Relaxed surfaces of NbTa3As4 (Pmm2)

Miller indices refer to the conventional cell with roughly a = 3.5 Å, b = 3.5 Å, c = 11.7 Å. A slab's termination, or an adsorbate's site, needn't be the most stable one. Unless it was free, the lattice is the bulk crystal's, which may come from another functional.

A (001) slab (4 As, 1 Nb and 3 Ta atoms), relaxed in r2SCAN with the first 4 atoms held:
8
Lattice="3.4434 0 0 0 3.4493 0 0 0 24.6505" pbc="T T F"
As 0 0 10.379
Ta 1.722 1.725 11.346
As 0 1.725 13.306
Ta 1.722 0 14.269
As 1.722 0 7.374
Ta 0 1.725 8.415
As 1.722 1.725 16.252
Nb 0 0 17.03

A (112) slab (20 As, 5 Nb and 15 Ta atoms), relaxed in r2SCAN with the first 8 atoms held:
40
Lattice="4.8739 0 0 -0.0083 12.6958 0 0 0 24.2775" pbc="T T F"
As 0.017 0.779 11.954
As 3.67 3.949 11.953
As 0.012 7.117 11.95
As 3.666 10.302 11.955
Ta 2.454 1.671 12.325
Ta 1.233 4.838 12.322
Nb 2.449 8.013 12.323
Ta 1.229 11.197 12.327
As 0.125 2.661 7.328
As 3.525 5.841 7.321
As 0.072 8.981 7.328
As 3.539 12.19 7.343
Nb 2.457 9.897 7.908
Ta 1.13 0.372 7.984
Ta 2.525 3.557 7.961
Ta 1.114 6.72 7.969
As 2.438 1.698 9.715
As 1.233 4.865 9.716
As 2.427 8.051 9.699
As 1.235 11.209 9.721
Ta 0.004 2.601 10.028
Ta 3.665 5.775 10.021
Nb 4.863 8.943 10.027
Ta 3.668 12.135 10.031
As 1.208 3.015 14.127
As 1.174 9.365 14.119
As 2.483 12.545 14.122
As 2.483 6.176 14.16
Ta 0.052 0.727 14.678
Ta 3.657 3.886 14.684
Nb 0.04 7.065 14.664
Ta 3.623 10.26 14.706
Ta 1.32 2.9 16.577
Nb 2.489 6.097 16.632
Ta 1.41 9.372 16.567
Ta 2.403 12.424 16.576
As 0.075 5.182 16.716
As 3.724 2.022 16.752
As 3.797 8.422 16.757
As 0.001 11.59 16.776

A (103) slab (16 As, 4 Nb and 12 Ta atoms), relaxed in r2SCAN with the first 16 atoms held:
32
Lattice="3.4493 0 0 0 15.625 0 0 0 23.9542" pbc="T T F"
Ta 0 3.177 10.033
Ta 1.725 10.998 10.041
As 1.725 1.316 10.689
Nb 0 6.515 10.68
As 0 9.133 10.692
Ta 1.725 14.332 10.684
As 1.725 4.648 11.33
As 0 12.469 11.337
Ta 0 0.9 12.617
Ta 1.725 8.722 12.625
Nb 0 4.238 13.264
As 0 6.856 13.276
Ta 1.725 12.055 13.268
As 1.725 14.665 13.272
As 1.725 2.372 13.914
As 0 10.192 13.921
As 0 15.139 6.771
As 1.725 3.333 7.857
As 0 11.523 8.012
Ta 1.725 13.575 8.056
Ta 0 5.29 8.176
Nb 0 9.002 8.216
Ta 1.725 0.727 8.272
As 1.725 7.15 8.442
Ta 1.725 6.418 15.214
Ta 0 14.188 15.215
Nb 0 1.886 15.729
Ta 1.725 9.675 15.712
As 0 4.537 15.925
As 1.725 12.302 15.93
As 1.725 0.134 16.519
As 0 7.975 16.584

A (013) slab (16 As, 4 Nb and 12 Ta atoms), relaxed in r2SCAN with the first 16 atoms held:
32
Lattice="3.4434 0 0 0 15.6367 0 0 0 23.9632" pbc="T T F"
Nb 0 2.287 10.036
Ta 1.722 10.1 10.04
As 1.722 4.156 10.687
Ta 1.722 6.767 10.682
As 0 11.966 10.694
Ta 0 14.577 10.69
As 1.722 0.808 11.341
As 0 8.63 11.338
Nb 0 4.57 12.622
Ta 1.722 12.383 12.626
Ta 0 1.223 13.276
As 1.722 6.438 13.273
Ta 1.722 9.05 13.268
As 0 14.249 13.28
As 1.722 3.091 13.927
As 0 10.913 13.924
As 0 5.954 6.847
As 1.722 13.726 6.852
As 1.722 1.9 8.006
As 0 9.703 8.01
Ta 1.722 7.558 8.067
Nb 0 15.355 8.054
Ta 1.722 4.637 8.245
Ta 0 12.432 8.253
Nb 0 6.896 15.244
Ta 1.722 14.699 15.228
Ta 0 3.579 15.724
Ta 1.722 11.429 15.714
As 0 0.952 15.929
As 1.722 8.808 15.918
As 1.722 5.287 16.57
As 0 13.137 16.587

A (111) slab (20 As, 5 Nb and 15 Ta atoms), relaxed in r2SCAN with the first 16 atoms held:
40
Lattice="4.8739 0 0 2.4328 11.9736 0 0 0 26.4296" pbc="T T F"
As 3.662 6.915 11.028
Ta 6.099 7.858 11.224
As 4.882 3.802 11.625
Ta 2.445 4.748 11.822
As 3.666 0.686 12.222
Ta 1.229 1.635 12.419
As 2.445 9.53 12.816
Nb 4.882 10.48 13.013
As 6.103 6.419 13.414
Ta 3.666 7.362 13.61
As 2.449 3.306 14.011
Ta 4.886 4.252 14.208
As 1.233 0.19 14.608
Ta 3.67 1.139 14.805
As 4.886 9.034 15.202
Nb 2.449 9.984 15.399
As 3.465 1.841 7.241
As 2.568 10.565 7.914
Ta 0.968 2.622 7.964
Nb 4.956 11.629 8.329
As 5.963 7.409 8.534
Ta 3.56 8.426 8.959
As 2.513 4.435 9.075
Ta 4.969 5.213 9.527
As 1.277 1.173 9.933
Ta 3.687 2.185 9.958
As 4.886 10.038 10.412
Nb 2.449 10.975 10.584
As 3.64 5.921 15.725
Ta 6.097 6.888 16.075
As 4.905 2.819 16.314
Ta 2.432 3.795 16.681
Ta 1.321 0.744 17.131
As 6.19 11.711 17.198
Nb 4.895 9.472 17.614
As 2.489 8.547 17.8
Ta 3.729 6.242 18.172
As 1.243 5.483 18.448
Ta 4.487 3.404 18.684
As 2.123 2.349 19.027

A (110) slab (20 As, 5 Nb and 15 Ta atoms), relaxed in r2SCAN with the first 16 atoms held:
40
Lattice="4.8739 0 0 0 11.723 0 0 0 25.8662" pbc="T T F"
As 0.008 4.896 11.105
Ta 2.445 5.862 11.105
As 2.445 10.747 11.105
Nb 0.008 11.717 11.105
As 3.666 1.967 12.324
Ta 1.229 2.936 12.324
As 1.229 7.823 12.324
Ta 3.666 8.786 12.324
As 2.449 4.896 13.542
Ta 0.012 5.862 13.542
As 0.012 10.747 13.542
Nb 2.449 11.717 13.542
As 1.233 1.967 14.761
Ta 3.67 2.936 14.761
As 3.67 7.823 14.761
Ta 1.233 8.786 14.761
As 3.443 2.034 7.252
As 1.014 7.849 7.255
Ta 3.415 8.808 7.739
Ta 0.955 2.986 7.758
As 2.489 4.99 8.493
As 0.029 10.824 8.492
Nb 2.485 0.037 8.718
Ta 0.068 5.895 8.739
Ta 3.668 2.976 9.816
Ta 1.226 8.818 9.813
As 1.266 1.951 9.971
As 3.696 7.807 9.966
As 0.037 4.898 15.9
As 2.475 10.746 15.925
Nb 0.019 0.026 16.037
Ta 2.442 5.9 16.047
Ta 1.3 3.019 17.113
Ta 3.728 8.813 17.12
As 3.723 2.072 17.37
As 1.278 7.923 17.376
Ta 4.591 5.944 18.112
Nb 2.351 11.719 18.19
As 2.203 4.967 18.622
As 4.783 10.729 18.555

A (102) slab (16 As, 4 Nb and 12 Ta atoms), relaxed in r2SCAN with the first 12 atoms held:
32
Lattice="3.4493 0 0 0 13.5962 0 0 0 26.7752" pbc="T T F"
As 1.725 5.001 11.901
As 1.725 8.394 11.897
Ta 1.725 2.438 12.392
Ta 1.725 12.639 12.394
As 0 0.733 13.387
As 0 10.932 13.388
Ta 0 4.959 13.873
Nb 0 8.359 13.873
As 1.725 3.257 14.87
As 1.725 6.65 14.866
Ta 1.725 0.694 15.361
Ta 1.725 10.895 15.363
As 0 1.005 7.356
Nb 0 12.216 8.021
As 1.725 6.469 8.626
Ta 0 8.427 8.591
As 1.725 10.329 8.634
Ta 1.725 0.768 9.433
Ta 1.725 4.103 9.56
As 0 2.437 10.401
As 0 12.692 10.461
Ta 0 6.679 10.785
Nb 0 10.098 10.808
As 0 12.593 16.285
As 0 9.154 16.358
Nb 0 6.55 16.818
Ta 0 3.145 16.851
As 1.725 4.927 17.849
As 1.725 1.436 17.914
Ta 1.725 9.611 18.185
Ta 1.725 12.376 18.19
As 0 10.99 19.58

A (012) slab (16 As, 4 Nb and 12 Ta atoms), relaxed in r2SCAN with the first 12 atoms held:
32
Lattice="3.4434 0 0 0 13.6021 0 0 0 26.7971" pbc="T T F"
As 0 1.029 11.914
As 0 11.233 11.913
Ta 0 3.592 12.407
Nb 0 7.002 12.401
As 1.722 5.302 13.402
As 1.722 8.713 13.396
Ta 1.722 1.07 13.891
Ta 1.722 11.279 13.887
As 0 2.778 14.887
As 0 12.983 14.885
Ta 0 5.342 15.38
Nb 0 8.752 15.374
As 1.722 5.151 7.278
Ta 1.722 7.48 8.047
As 0 9.33 8.641
Ta 1.722 11.219 8.597
As 0 13.172 8.643
Nb 0 5.278 9.39
Ta 0 1.918 9.591
As 1.722 3.599 10.4
As 1.722 6.939 10.462
Ta 1.722 9.541 10.822
Ta 1.722 12.948 10.803
As 1.722 7.05 16.291
As 1.722 10.487 16.37
Ta 1.722 13.073 16.837
Ta 1.722 2.871 16.882
As 0 1.086 17.897
As 0 4.605 17.933
Ta 0 7.254 18.189
Nb 0 10.238 18.227
As 1.722 8.693 19.474

A (110) slab (40 As, 10 Nb and 30 Ta atoms), relaxed in r2SCAN:
80
Lattice="4.8739 0 0 0 23.4459 0 0 0 27.0847" pbc="T T F"
As 3.478 2.095 7.238
As 0.921 7.831 7.268
Ta 0.988 2.971 7.803
Ta 3.304 8.726 7.808
As 2.675 16.627 8.42
As 2.497 4.984 8.518
As 4.829 10.749 8.484
As 0.104 22.472 8.513
Nb 2.472 0.173 8.697
Ta 0.068 5.886 8.794
Nb 2.442 11.527 8.855
Ta 0.287 17.626 8.94
As 1.169 13.722 9.648
As 3.552 19.609 9.617
Ta 3.682 2.973 9.843
Ta 1.223 8.804 9.86
Ta 3.606 14.719 9.935
Ta 1.085 20.483 9.92
As 1.278 1.979 10.043
As 3.701 7.788 10.059
Ta 2.438 17.589 10.982
As 2.422 22.441 11.027
Nb 4.858 23.419 11.04
Ta 2.446 5.823 11.123
Nb 0.033 11.696 11.066
As 0.012 4.865 11.169
As 2.445 10.708 11.196
As 4.847 16.594 11.163
Ta 1.232 14.603 12.239
Ta 3.643 20.479 12.213
As 3.665 13.635 12.28
As 1.215 19.509 12.284
As 3.668 1.96 12.353
Ta 1.235 2.937 12.409
As 1.246 7.82 12.375
Ta 3.68 8.782 12.42
As 2.436 16.611 13.486
Ta 0.001 17.58 13.526
As 4.854 22.467 13.508
Nb 2.419 23.426 13.492
As 2.463 4.888 13.599
Ta 0.024 5.857 13.559
As 0.045 10.744 13.577
Nb 2.48 11.703 13.592
As 1.231 13.683 14.732
Ta 3.664 14.66 14.676
As 3.653 19.543 14.71
Ta 1.219 20.505 14.664
As 1.234 1.912 14.804
Ta 3.667 2.88 14.846
As 3.684 7.786 14.8
Ta 1.256 8.756 14.872
As 0.052 4.871 15.921
As 0.013 16.588 15.916
As 2.454 22.431 15.889
Nb 0.041 11.696 16.045
Ta 2.452 17.546 15.962
Nb 4.866 23.419 16.018
Ta 2.461 5.866 16.102
As 2.477 10.718 16.058
As 3.621 13.702 17.042
As 1.198 19.511 17.025
Ta 1.293 2.996 17.15
Ta 3.813 8.76 17.165
Ta 1.217 14.696 17.241
Ta 3.676 20.527 17.225
As 3.73 1.999 17.437
As 1.347 7.887 17.468
Ta 4.612 5.904 18.144
Nb 2.457 23.25 18.229
Ta 4.831 17.609 18.291
Nb 2.427 11.896 18.388
As 4.795 10.749 18.572
As 2.402 16.707 18.567
As 0.069 22.471 18.601
As 2.224 4.904 18.665
Ta 3.91 14.694 19.282
Ta 1.595 20.449 19.276
As 1.421 13.818 19.846
As 3.978 19.554 19.817
